Relaxed point defects in Zr3As2 (Pnma)

Each is one defect in a periodic cell, named by the atoms that it adds and removes. Nearby atoms may have rearranged, and its site needn't be the most stable one. Unless it was free, the lattice is the bulk crystal's, which may come from another functional.

One interstitial He atom (As24HeZr36), relaxed in r2SCAN with the lattice free:
61
Lattice="0.01 -0.0001 10.1477 10.6017 0 0.0108 0 11.3114 -0.0001" pbc="T T T"
As 2.043 2.83 0.031
Zr 3.971 0.944 0.671
Zr 3.971 4.715 0.671
Zr 3.978 8.485 0.672
Zr 0.453 0.935 1.241
Zr 0.453 4.724 1.241
Zr 0.467 8.485 1.244
As 5.582 2.829 1.803
As 5.588 6.596 1.802
As 5.588 10.375 1.802
Zr 8.311 2.83 2.036
Zr 8.313 6.599 2.047
Zr 8.313 10.371 2.047
Zr 2.998 2.829 2.99
Zr 3.017 6.599 2.996
Zr 3.017 10.372 2.996
As 0.267 2.83 3.207
As 0.293 6.604 3.224
As 0.293 10.367 3.224
Zr 5.758 0.948 3.79
Zr 5.758 4.711 3.79
Zr 5.766 8.485 3.778
Zr 9.278 0.931 4.356
Zr 9.278 4.728 4.356
Zr 9.278 8.485 4.365
As 7.38 2.829 5.027
As 7.353 6.601 5.043
As 7.353 10.369 5.043
As 3.227 0.962 5.097
As 3.226 4.697 5.096
As 3.241 8.485 5.062
Zr 1.241 2.829 5.696
Zr 1.308 6.611 5.733
Zr 1.308 10.36 5.733
Zr 4.901 2.83 6.312
Zr 4.826 6.605 6.327
Zr 4.826 10.365 6.327
As 10.295 0.934 6.864
As 10.296 4.725 6.864
As 10.296 8.485 6.872
Zr 7.586 0.941 7.118
Zr 7.586 4.718 7.117
Zr 7.578 8.485 7.113
Zr 2.254 0.866 8.035
He 3.4 2.827 8.011
Zr 2.253 4.793 8.034
Zr 2.28 8.485 8.06
As 5.041 0.897 8.334
As 5.04 4.762 8.334
As 5.003 8.485 8.311
Zr 10.16 2.829 8.836
Zr 10.134 6.603 8.857
Zr 10.134 10.368 8.857
Zr 6.612 2.829 9.437
Zr 6.635 6.628 9.451
Zr 6.636 10.342 9.451
As 8.547 0.947 10.111
As 8.547 4.711 10.11
As 2.065 6.603 10.133
As 8.563 8.485 10.13
As 2.065 10.368 10.133
